Relaxed structures from a DFT study of these cases:
- Al on In's site with added H near the interface of amorphous Al2O3 on amorphous In3GaZn2O8
- Al on In's site near the interface of amorphous Al2O3 on amorphous In3GaZn2O8

They can include metastable forms and reference structures, such as a clean host or a free molecule. Learned potentials proposed many of the starting structures, and made any amorphous part.

A periodic cell (Al53Ga10In29O158Zn20, charge -1, net moment 1 μB), relaxed in HSE06:
270
Lattice="11 0 0 0 11 0 0 0 26.1985" pbc="T T T"
O 7.549 9.476 0.222
O 0.342 10.065 0.187
In 8.239 3.538 0.397
O 5.534 7.193 0.593
In 2.591 3.756 0.654
Zn 6.958 0.234 0.816
Zn 3.603 0.347 0.768
O 9.248 5.181 1.016
Ga 5.742 5.311 1.04
O 5.996 3.192 1.118
In 3.465 7.477 1.095
O 1.307 7.712 1.124
In 9.386 9.091 1.077
O 3.872 5.232 1.405
In 0.112 6 1.419
Zn 0.057 2.423 1.609
O 9.183 2.276 1.709
O 3.263 9.68 1.741
O 3.288 2.04 1.911
Zn 1.325 9.721 1.954
O 1.046 3.99 2.264
O 5.858 0.14 2.417
O 9.448 7.498 2.4
O 0.858 0.806 2.573
O 8.845 10.517 2.558
O 6.529 5.671 2.741
Zn 8.467 5.735 2.722
In 5.359 2.136 2.765
O 3.897 7.271 3.147
Zn 4.12 5.182 3.427
Ga 10.311 0.102 3.496
Ga 2.341 1.553 3.489
Zn 8.866 2.714 3.549
O 0.55 6.5 3.602
O 0.226 9.448 3.626
In 4.238 9.448 3.593
O 7.152 1.968 3.962
O 9.426 4.501 4.03
Ga 10.184 7.734 4.116
O 4.734 3.511 4.158
O 6.119 8.942 4.2
In 7.236 10.715 4.171
O 3.515 0.356 4.295
In 0.631 4.434 4.318
Zn 2.293 7.1 4.29
O 10.018 1.478 4.626
In 6.413 6.905 4.591
O 2.649 5.267 4.829
O 1.752 2.586 4.901
O 8.523 7.145 5.002
O 2.894 8.706 5.219
Zn 1.143 9.507 5.39
In 6.28 2.91 5.62
O 8.781 10.19 5.617
O 6.832 5.013 5.716
O 10.813 8.104 5.896
O 6.316 0.53 6.013
Zn 4.3 0.545 6.061
In 8.938 4.988 6.071
O 5.113 6.922 6.243
In 3.057 3.936 6.28
O 0.093 4.871 6.297
In 9.124 1.067 6.508
Zn 1.136 1.605 6.553
O 4.478 2.441 6.627
O 8.076 2.966 6.782
In 8.846 8.417 6.843
O 1.113 10.664 6.885
Zn 0.339 6.585 7.096
In 3.827 8.229 7.098
Zn 5.812 5.495 7.353
O 10.567 2.058 7.514
O 4.305 10.271 7.594
O 9.309 6.427 7.659
O 2.083 2.846 7.795
O 1.734 7.761 7.912
O 7.131 8.771 7.974
In 6.419 10.783 8.015
O 4.105 4.752 8.134
Ga 0.858 9.456 8.222
O 8.326 0.588 8.441
In 3.985 2.57 8.722
O 10.111 9.129 8.795
In 7.735 2.813 8.88
O 5.922 1.726 8.982
O 6.742 4.896 8.997
In 0.318 3.069 9.122
O 4.338 7.952 9.156
Zn 8.582 5.616 9.27
O 9.389 3.875 9.75
In 6.455 8.076 9.816
O 1.757 9.673 9.829
In 3.892 10.065 9.77
O 3.263 1.036 9.93
Zn 2.194 7.583 9.92
In 4.644 5.339 10.114
In 9.227 0.137 10.24
O 5.995 10.091 10.273
O 10.84 1.369 10.367
O 1.729 3.889 10.417
Ga 10.038 8.068 10.358
O 8.381 7.2 10.454
Zn 1.503 0.494 10.614
O 4.519 3.337 10.737
O 0.432 6.951 10.684
O 7.922 1.74 10.943
Zn 5.896 1.823 10.985
O 3.177 6.526 11.251
O 5.766 6.643 11.309
O 9.79 9.533 11.544
Ga 2.876 2.901 11.576
In 9.193 3.008 11.931
In 1.353 5.432 11.931
O 3.665 9.276 11.866
Zn 7.678 6.449 12.215
O 2.088 1.383 12.267
Al 4.417 7.578 12.311
Zn 5.522 10.258 12.352
O 10.788 4.041 12.525
O 5.335 1.103 12.654
O 7.885 4.58 12.702
O 2.816 4.185 12.868
O 5.919 8.497 12.891
O 10.055 1.419 13.342
Ga 9.893 8.967 13.319
O 8.566 7.672 13.508
Ga 0.878 1.421 13.611
In 2.482 9.34 13.584
O 0.596 8.346 13.757
O 3.559 7.467 13.876
O 0.851 5.673 14.073
O 5.566 3.614 14.249
Ga 5.957 1.709 14.259
Al 7.274 4.099 14.268
Al -0.001 4.177 14.253
Zn 3.824 4.361 14.39
O 7.717 2.369 14.463
O 1.43 10.903 14.493
In 7.038 8.646 14.596
O 6.474 10.657 14.733
O 1.005 2.838 14.777
O 9.454 9.951 14.838
Al 0.702 7.086 15.006
In 9.189 1.087 15.245
O 9.614 4.385 15.344
O 7.27 5.534 15.401
O 3.092 9.31 15.648
Al 3.684 7.58 15.739
O 4.075 5.733 15.874
O 10.151 7.242 15.882
O 5.642 7.647 15.942
O 5.307 1.53 16.05
Al 8.948 5.916 16
O 1.964 6.873 16.179
Al 1.874 10.479 16.206
O 3.05 3.506 16.304
Al 9.746 8.97 16.31
Al 6.248 0.074 16.423
Al 5.765 5.836 16.43
Al 1.284 2.615 16.557
O 8.049 8.511 16.606
O 10.449 2.038 16.735
Al 2.418 5.186 16.691
O 2.107 1.09 16.846
O 7.942 0.383 16.866
O 0.323 9.688 16.89
Al 4.573 2.852 16.981
O 0.722 4.329 17.036
Al 9.819 3.642 17.253
O 5.729 4.184 17.28
O 5.523 9.813 17.401
Al 6.54 8.249 17.497
O 8.904 5.215 17.633
O 8.071 2.914 17.782
O 3.891 7.721 17.866
O 6.631 6.413 17.969
Al 7.282 4.458 18.126
O 2.622 10.227 18.185
Al 4.105 9.369 18.334
Al 7.963 1.283 18.37
O 2.577 5.311 18.445
O 4.203 2.035 18.478
Al 0.857 9.624 18.628
Al 2.562 1.104 18.69
O 1.467 2.574 18.73
Al 2.721 6.968 18.94
Al 1.107 4.385 19.032
O 6.484 0.644 19.136
O 10.246 3.525 19.112
O 1.339 8.014 19.142
O 6.824 8.547 19.25
O 10.165 9.122 19.238
O 9.352 0.928 19.393
O 0.067 5.787 19.427
O 0.817 0.223 19.499
Al 10.911 1.879 19.463
Al 7.218 6.819 19.699
O 7.489 4.761 19.877
Al 9.451 5.063 19.872
Al 10.67 7.464 19.884
Al 5.076 1.565 19.971
O 8.933 6.833 20.01
O 4.532 9.379 20.128
Al 9.486 10.376 20.241
Al 6.377 10.013 20.271
O 3.338 0.886 20.4
O 3.428 6.806 20.547
O 1.836 4.326 20.875
O 5.928 6.417 20.874
O 5.907 2.856 20.972
O 7.973 10.236 21.041
O 0.468 1.921 21.212
Al 6.133 4.659 21.317
Al 4.822 7.792 21.291
Al 0.97 0.211 21.408
O 5.57 0.391 21.359
O 2.073 9.833 21.525
Al 3.789 10.492 21.468
O 9.828 4.663 21.577
Al 2.93 5.512 21.624
O 0.141 7.463 21.599
O 10.427 10.43 21.701
O 6.16 8.823 21.949
Al 1.358 3.118 22.061
O 4.348 4.595 22.203
Al 6.508 1.698 22.305
Al 1.686 8.173 22.371
Al 0.085 5.78 22.474
O 3.611 8.293 22.574
Al 7.542 9.614 22.633
O 8.163 2.324 22.682
O 7.168 4.876 22.827
O 1.861 6.316 22.775
O 2.741 2.442 23
Al 8.824 4.149 22.951
O 0.599 4.056 23.303
O 3.968 10.94 23.269
O 1.006 0.433 23.4
O 8.966 8.937 23.438
Al 10.448 10.031 23.399
O 6.996 0.106 23.532
Al 4.13 3.415 23.507
O 5.569 2.397 23.679
O 9.773 5.918 23.706
O 0.725 8.822 23.84
Al 2.633 0.876 23.855
O 4.979 6.454 24.067
Al 6.526 5.784 24.227
Al 4.11 7.917 24.206
Al 8.568 1.572 24.255
Al 5.393 10.817 24.327
Al 9.216 7.412 24.379
O 9.826 0.348 24.534
O 9.334 3.387 24.585
O 7.521 7.15 24.806
O 5.348 9.115 24.796
Al 0.075 3.826 24.949
Al 0.523 0.595 25.343
O 4 3.393 25.289
O 2.783 8.049 25.337
O 2.34 0.615 25.529
O 7.457 1.804 25.629
Al 5.671 2.571 25.581
O 6.589 4.658 25.587
Al 0.98 8.412 25.609
O 5.177 0.763 25.814
O 0.427 2.308 25.841
O 10.221 7.791 25.765
Al 6.512 8.23 25.801
O 1.017 4.918 25.958

A periodic cell (Al53Ga10HIn29O158Zn20, charge -1), relaxed in r2SCAN:
271
Lattice="11 0 0 0 11 0 0 0 26.1985" pbc="T T T"
O 7.538 9.473 0.245
O 0.336 10.072 0.207
In 8.252 3.518 0.377
In 2.554 3.754 0.648
O 5.552 7.162 0.634
Zn 6.931 0.233 0.823
Zn 3.585 0.349 0.774
O 9.213 5.187 1.024
O 5.962 3.189 1.149
Ga 5.733 5.268 1.059
In 3.472 7.462 1.109
In 9.395 9.117 1.088
O 1.317 7.734 1.158
O 3.853 5.225 1.423
In 0.082 6.032 1.416
Zn 0.049 2.414 1.625
O 9.178 2.25 1.708
O 3.268 9.686 1.743
O 3.28 2.042 1.913
Zn 1.332 9.728 1.965
O 1.034 3.977 2.273
O 5.848 0.113 2.437
O 9.443 7.495 2.408
O 0.861 0.797 2.583
O 8.847 10.532 2.574
Zn 8.45 5.732 2.734
In 5.326 2.123 2.8
O 6.516 5.64 2.772
O 3.933 7.278 3.17
Zn 4.138 5.202 3.436
Ga 10.313 0.099 3.532
Ga 2.335 1.563 3.489
Zn 8.866 2.746 3.532
O 0.569 6.512 3.606
O 0.235 9.445 3.631
In 4.281 9.479 3.579
O 7.159 1.987 3.936
O 9.438 4.518 4.034
Ga 10.193 7.733 4.12
O 4.721 3.534 4.197
O 6.145 8.945 4.24
In 7.263 10.724 4.171
O 3.57 0.409 4.278
In 0.649 4.441 4.324
Zn 2.305 7.131 4.29
O 10.04 1.529 4.606
In 6.415 6.903 4.605
O 2.659 5.299 4.831
O 1.775 2.595 4.911
O 8.54 7.149 5.011
O 2.914 8.747 5.202
Zn 1.151 9.515 5.394
In 6.314 2.912 5.63
O 8.866 10.203 5.568
O 6.855 5.025 5.716
O 10.848 8.099 5.892
O 6.345 0.543 5.988
Zn 4.308 0.559 6.065
In 8.968 4.997 6.092
O 5.09 6.899 6.247
In 3.12 3.946 6.257
O 0.129 4.88 6.31
In 9.188 1.079 6.499
Zn 1.187 1.618 6.566
O 4.516 2.439 6.64
O 8.124 2.973 6.761
In 8.9 8.433 6.845
O 1.117 10.683 6.881
Zn 0.394 6.591 7.106
In 3.852 8.276 7.096
Zn 5.844 5.503 7.359
O 10.613 2.108 7.5
O 4.303 10.319 7.581
O 9.364 6.44 7.667
O 2.131 2.858 7.781
O 1.767 7.781 7.894
O 7.133 8.756 7.884
In 6.434 10.798 7.997
O 4.148 4.764 8.139
Ga 0.92 9.48 8.243
O 8.376 0.568 8.393
In 4.014 2.593 8.749
O 10.159 9.152 8.791
O 5.96 1.747 8.941
In 7.785 2.81 8.875
O 6.822 4.856 8.942
In 0.384 3.082 9.139
O 4.324 8.021 9.153
Zn 8.634 5.622 9.282
O 9.443 3.88 9.736
In 6.535 8.157 9.788
Zn 2.331 7.585 9.919
O 1.807 9.681 9.852
In 3.971 10.079 9.87
O 3.321 1.051 9.965
In 4.74 5.3 10.129
In 9.281 0.104 10.201
O 6.104 10.191 10.151
O 10.893 1.351 10.329
O 1.856 3.859 10.404
O 8.483 7.223 10.412
Ga 10.143 8.055 10.354
Zn 1.553 0.499 10.63
O 0.55 6.94 10.632
O 4.618 3.308 10.771
Zn 5.944 1.621 10.933
O 7.961 1.693 10.885
O 5.909 6.69 11.098
O 3.281 6.501 11.274
O 9.855 9.531 11.52
Ga 2.979 2.878 11.632
In 9.203 2.978 11.912
In 1.434 5.402 11.917
O 3.767 9.321 11.923
Zn 7.692 6.44 12.146
O 2.13 1.365 12.287
O 10.867 3.973 12.441
Al 4.529 7.44 12.422
O 7.931 4.575 12.623
O 5.326 1.147 12.675
O 6.014 8.437 12.82
Zn 5.472 10.259 12.79
O 2.859 4.149 12.936
H 5.275 6.036 13.188
O 10.041 1.357 13.262
Ga 9.897 8.971 13.301
O 8.639 7.608 13.459
Ga 0.858 1.441 13.579
In 2.468 9.396 13.566
O 0.597 8.364 13.728
Zn 4.259 4.97 13.876
O 3.479 7.566 13.906
O 0.825 5.681 14.024
Ga 5.91 1.956 14.205
Al 10.959 4.192 14.176
O 5.715 3.779 14.328
Al 7.509 4.173 14.296
O 7.744 2.356 14.389
O 1.363 10.919 14.492
In 7.075 8.458 14.595
O 6.375 10.448 14.663
O 0.907 2.841 14.764
O 9.424 9.921 14.833
Al 0.709 7.095 14.966
O 9.442 4.436 15.085
In 9.175 1.057 15.201
O 7.277 5.663 15.385
O 3.064 9.358 15.689
O 4.053 5.744 15.839
Al 3.646 7.615 15.772
O 5.257 1.526 15.936
O 10.17 7.24 15.873
Al 8.959 5.933 15.981
O 5.604 7.659 15.963
O 1.937 6.871 16.17
Al 1.812 10.493 16.197
Al 6.162 0.031 16.291
Al 9.735 8.953 16.316
O 2.95 3.471 16.393
Al 5.744 5.826 16.395
Al 1.248 2.631 16.529
Al 2.441 5.168 16.619
O 8.053 8.464 16.633
O 10.38 2.019 16.719
O 7.841 0.375 16.791
O 2.03 1.086 16.859
Al 4.521 2.853 16.913
O 0.288 9.695 16.908
O 0.593 4.304 17.041
O 5.703 4.172 17.248
Al 9.776 3.574 17.359
O 5.496 9.834 17.402
Al 6.514 8.255 17.499
O 8.879 5.16 17.573
O 8.021 2.882 17.806
O 3.853 7.739 17.862
O 6.602 6.397 17.977
Al 7.241 4.447 18.117
O 2.587 10.243 18.237
Al 7.911 1.227 18.329
Al 4.076 9.39 18.333
O 4.207 1.995 18.424
O 2.526 5.312 18.398
Al 0.829 9.619 18.646
Al 2.545 1.119 18.676
O 1.419 2.561 18.774
Al 2.689 6.959 18.919
Al 1.084 4.378 19.009
O 1.306 7.999 19.148
O 6.469 0.613 19.172
O 10.18 3.489 19.174
O 6.805 8.548 19.256
O 10.13 9.097 19.25
O 9.307 0.891 19.37
O 0.026 5.757 19.448
O 0.758 0.198 19.549
Al 10.872 1.852 19.507
Al 7.192 6.816 19.692
Al 5.057 1.561 19.944
O 7.47 4.746 19.878
Al 9.417 5.039 19.929
Al 10.644 7.445 19.894
O 8.904 6.814 20.033
O 4.516 9.382 20.142
Al 6.363 10.016 20.277
Al 9.461 10.356 20.252
O 3.326 0.906 20.398
O 3.403 6.797 20.531
O 1.825 4.313 20.871
O 5.907 6.417 20.877
O 5.874 2.859 20.956
O 7.953 10.216 21.071
O 0.422 1.905 21.258
Al 6.108 4.661 21.309
Al 4.795 7.792 21.284
Al 0.932 0.193 21.433
O 5.546 0.39 21.386
Al 3.773 10.512 21.47
O 9.799 4.646 21.627
Al 2.912 5.506 21.616
O 0.123 7.449 21.614
O 2.063 9.836 21.553
O 10.393 10.405 21.731
O 6.132 8.806 21.987
Al 1.352 3.106 22.061
O 4.332 4.596 22.206
Al 6.461 1.712 22.283
Al 1.674 8.157 22.383
Al 0.077 5.765 22.509
O 3.593 8.258 22.587
O 8.13 2.278 22.682
Al 7.531 9.577 22.655
O 7.151 4.851 22.828
O 1.855 6.303 22.787
O 2.735 2.414 22.997
Al 8.779 4.064 22.954
O 0.615 4.044 23.317
O 3.954 10.915 23.295
O 0.979 0.415 23.439
Al 10.432 10.004 23.427
Al 4.106 3.413 23.51
O 8.953 8.905 23.475
O 7.013 0.082 23.586
O 5.553 2.396 23.684
O 9.817 5.905 23.779
Al 2.617 0.859 23.871
O 0.717 8.801 23.862
O 4.966 6.42 24.115
Al 8.466 1.444 24.245
Al 6.52 5.754 24.238
Al 4.105 7.891 24.214
Al 9.219 7.386 24.424
Al 5.38 10.79 24.353
O 9.794 0.313 24.569
O 9.306 3.368 24.587
O 7.52 7.112 24.842
O 5.344 9.088 24.824
Al 0.038 3.854 24.948
O 3.975 3.392 25.296
Al 0.498 0.612 25.356
O 2.782 8.041 25.353
O 2.321 0.629 25.553
Al 5.651 2.583 25.595
O 6.568 4.601 25.581
Al 0.987 8.409 25.628
O 7.426 1.779 25.657
O 5.156 0.758 25.83
O 10.227 7.776 25.813
Al 6.514 8.205 25.83
O 0.418 2.334 25.856
O 0.987 4.951 25.965

A periodic cell (Al53Ga10HIn29O158Zn20, charge +1), relaxed in r2SCAN:
271
Lattice="11 0 0 0 11 0 0 0 26.1985" pbc="T T T"
O 0.36 10.12 0.208
In 8.29 3.497 0.322
O 7.529 9.446 0.263
In 2.548 3.768 0.607
O 5.569 7.116 0.599
Zn 6.872 0.197 0.808
Zn 3.561 0.378 0.775
Ga 5.744 5.237 1.046
O 9.259 5.175 0.986
O 5.978 3.189 1.149
In 3.502 7.46 1.1
In 9.401 9.145 1.103
O 1.354 7.771 1.179
O 3.866 5.213 1.423
In 0.112 6.069 1.428
Zn 0.057 2.502 1.57
O 9.196 2.255 1.696
O 3.301 9.702 1.735
O 3.316 2.074 1.917
Zn 1.364 9.745 1.943
O 1.061 4.016 2.286
O 9.466 7.504 2.425
O 5.844 0.12 2.462
O 0.888 0.854 2.52
O 8.87 10.549 2.583
Zn 8.469 5.738 2.671
In 5.345 2.143 2.799
O 6.539 5.628 2.768
O 3.985 7.285 3.162
Ga 10.368 0.168 3.444
Zn 4.152 5.205 3.413
Ga 2.345 1.589 3.458
Zn 8.895 2.791 3.5
O 0.612 6.553 3.635
O 0.264 9.5 3.625
In 4.332 9.507 3.556
O 7.197 2.013 3.91
O 9.467 4.557 4.011
Ga 10.228 7.77 4.125
In 7.298 10.731 4.129
O 4.717 3.536 4.233
O 6.192 8.946 4.213
O 3.512 0.396 4.297
In 0.68 4.474 4.325
Zn 2.361 7.158 4.277
O 10.085 1.554 4.572
In 6.452 6.913 4.578
O 1.81 2.616 4.899
O 2.704 5.335 4.856
O 8.576 7.186 5.039
O 3.018 8.741 5.218
Zn 1.251 9.54 5.329
In 6.366 2.917 5.602
O 8.811 10.226 5.634
O 6.872 5.023 5.705
O 6.27 0.545 5.873
O 10.908 8.163 5.899
In 8.986 5.058 6.046
Zn 4.253 0.58 6.068
In 3.207 3.897 6.17
O 0.136 4.867 6.323
O 5.285 7.005 6.35
In 9.262 1.113 6.445
Zn 1.287 1.593 6.528
O 4.601 2.446 6.69
O 8.194 2.968 6.735
O 1.422 10.668 6.843
In 8.945 8.466 6.852
Zn 0.452 6.61 7.043
In 3.933 8.298 7.117
Zn 5.886 5.482 7.365
O 10.745 1.851 7.591
O 9.411 6.493 7.63
O 2.199 2.88 7.74
O 4.381 10.35 7.668
In 6.489 10.854 7.823
O 1.871 7.776 7.873
O 7.252 8.902 8.056
O 4.229 4.804 8.238
Ga 1.071 9.503 8.192
O 8.388 0.6 8.332
In 4.054 2.642 8.775
In 7.805 2.771 8.84
O 10.311 9.228 8.769
O 6.928 4.784 8.909
O 5.959 1.623 8.97
In 0.465 3.054 9.094
Zn 8.73 5.598 9.207
O 4.412 8.072 9.243
O 9.527 3.845 9.65
Zn 2.469 7.524 9.834
O 1.928 9.707 9.84
In 6.635 8.189 9.869
In 4.05 10.146 9.904
In 9.381 0.081 10.062
O 3.337 1.131 10.115
In 4.969 5.262 10.2
O 8.729 7.219 10.334
Ga 10.35 8.093 10.316
O 10.907 1.405 10.422
O 1.976 3.707 10.394
O 0.732 6.931 10.591
Zn 1.521 0.449 10.677
O 6.039 10.039 10.745
O 8.011 1.644 10.822
O 4.752 3.289 10.783
Zn 6.045 1.668 10.98
O 6.332 6.54 11.04
O 3.391 6.46 11.33
O 9.965 9.579 11.452
Ga 3.112 2.644 11.604
In 9.311 2.905 11.786
In 1.531 5.271 11.822
Zn 8.165 6.278 11.984
O 3.703 9.351 12.158
O 10.89 4.01 12.348
H 5.998 7.08 12.271
O 2.129 1.183 12.402
O 7.991 4.48 12.51
Al 3.908 7.59 12.606
O 5.248 1.254 12.687
Zn 5.479 10.309 12.696
O 2.915 3.985 12.865
O 5.587 7.532 13.105
O 8.497 7.776 13.227
Ga 9.834 9.076 13.246
O 9.992 1.413 13.271
Ga 0.797 1.487 13.602
O 0.535 8.48 13.657
In 2.314 9.665 13.689
O 0.903 5.698 13.921
Al 10.934 4.273 14.074
O 2.994 7.535 14.068
Ga 5.844 2.139 14.158
O 5.682 3.975 14.199
Al 7.548 4.251 14.214
O 7.662 2.433 14.432
Zn 3.815 4.492 14.38
O 6.217 10.183 14.511
In 6.986 8.208 14.579
O 1.179 0.044 14.693
O 0.882 2.941 14.715
Al 0.834 7.153 14.825
O 9.367 9.967 14.804
O 9.396 4.557 14.886
In 9.102 1.091 15.185
O 7.262 5.788 15.29
O 10.175 7.264 15.686
O 2.982 9.424 15.728
O 5.18 1.508 15.823
O 3.964 5.769 15.886
Al 8.976 5.962 15.923
Al 3.503 7.639 15.908
O 5.503 7.648 16
Al 6.06 10.954 16.119
Al 9.718 8.939 16.236
O 2.966 3.508 16.273
O 1.807 6.86 16.267
Al 5.705 5.825 16.366
Al 1.74 10.539 16.355
Al 1.167 2.645 16.461
O 8.032 8.404 16.577
O 7.706 0.371 16.691
O 10.334 2.064 16.657
Al 2.305 5.174 16.712
O 1.99 1.169 16.93
Al 4.496 2.808 16.913
O 0.207 9.695 16.97
O 5.705 4.135 17.145
O 0.599 4.28 17.082
O 5.441 9.834 17.346
Al 9.726 3.529 17.461
O 8.842 5.105 17.459
Al 6.491 8.258 17.481
O 7.982 2.834 17.831
O 6.574 6.362 17.949
O 3.755 7.77 17.862
Al 7.219 4.423 18.087
O 2.517 10.255 18.227
Al 7.836 1.157 18.29
Al 4.037 9.42 18.34
O 4.176 1.998 18.427
O 2.506 5.293 18.462
Al 2.489 1.143 18.741
Al 0.753 9.597 18.712
O 1.372 2.565 18.899
Al 2.647 6.958 18.964
Al 1.077 4.361 19.118
O 6.422 0.553 19.177
O 10.108 3.466 19.243
O 1.263 7.982 19.197
O 6.777 8.529 19.227
O 9.263 0.849 19.327
O 10.091 9.068 19.329
O 10.978 5.722 19.492
O 0.712 0.189 19.605
Al 10.82 1.834 19.585
Al 7.164 6.792 19.673
Al 5.031 1.516 19.944
O 7.455 4.72 19.852
Al 9.378 5.02 20.034
Al 10.607 7.418 19.951
O 8.865 6.789 20.062
O 4.487 9.364 20.131
Al 6.338 9.975 20.301
Al 9.43 10.354 20.288
O 3.32 0.868 20.399
O 3.395 6.784 20.547
O 5.86 2.825 20.931
O 1.804 4.319 20.912
O 5.884 6.383 20.851
O 7.923 10.202 21.093
O 0.363 1.903 21.325
Al 6.072 4.634 21.294
Al 4.785 7.763 21.287
O 5.517 0.35 21.409
Al 0.886 0.188 21.505
Al 3.74 10.463 21.503
Al 2.918 5.498 21.644
O 2.018 9.828 21.567
O 9.747 4.657 21.735
O 0.112 7.407 21.659
O 10.344 10.408 21.782
O 6.137 8.762 21.952
Al 1.351 3.087 22.094
O 4.331 4.559 22.191
Al 6.412 1.683 22.256
Al 1.667 8.155 22.408
Al 0.129 5.752 22.581
O 3.604 8.306 22.574
O 8.101 2.153 22.676
Al 7.533 9.503 22.663
O 7.13 4.782 22.801
O 1.908 6.329 22.815
Al 8.69 3.879 22.914
O 2.748 2.382 22.974
O 0.68 4.069 23.33
O 3.928 10.893 23.329
O 0.967 0.414 23.468
Al 4.107 3.384 23.502
O 8.958 8.851 23.495
Al 10.42 9.974 23.472
O 7.01 10.994 23.628
O 5.55 2.356 23.675
Al 2.606 0.864 23.898
O 0.722 8.796 23.884
O 10.087 5.929 23.999
O 4.998 6.423 24.036
Al 8.349 1.251 24.233
Al 6.532 5.718 24.214
Al 4.112 7.877 24.198
Al 5.357 10.756 24.373
Al 9.276 7.361 24.487
O 9.77 0.279 24.596
O 9.266 3.455 24.554
O 7.559 7.053 24.836
O 5.365 9.051 24.815
Al 10.959 4.072 24.92
O 3.987 3.39 25.281
Al 0.464 0.696 25.367
O 2.803 8.047 25.351
O 6.555 4.556 25.55
O 2.293 0.742 25.585
Al 5.66 2.588 25.591
Al 1.009 8.438 25.648
O 7.415 1.749 25.655
O 5.148 0.745 25.838
O 0.356 2.446 25.809
Al 6.542 8.164 25.812
O 10.24 7.83 25.878
O 1.032 5.026 25.986
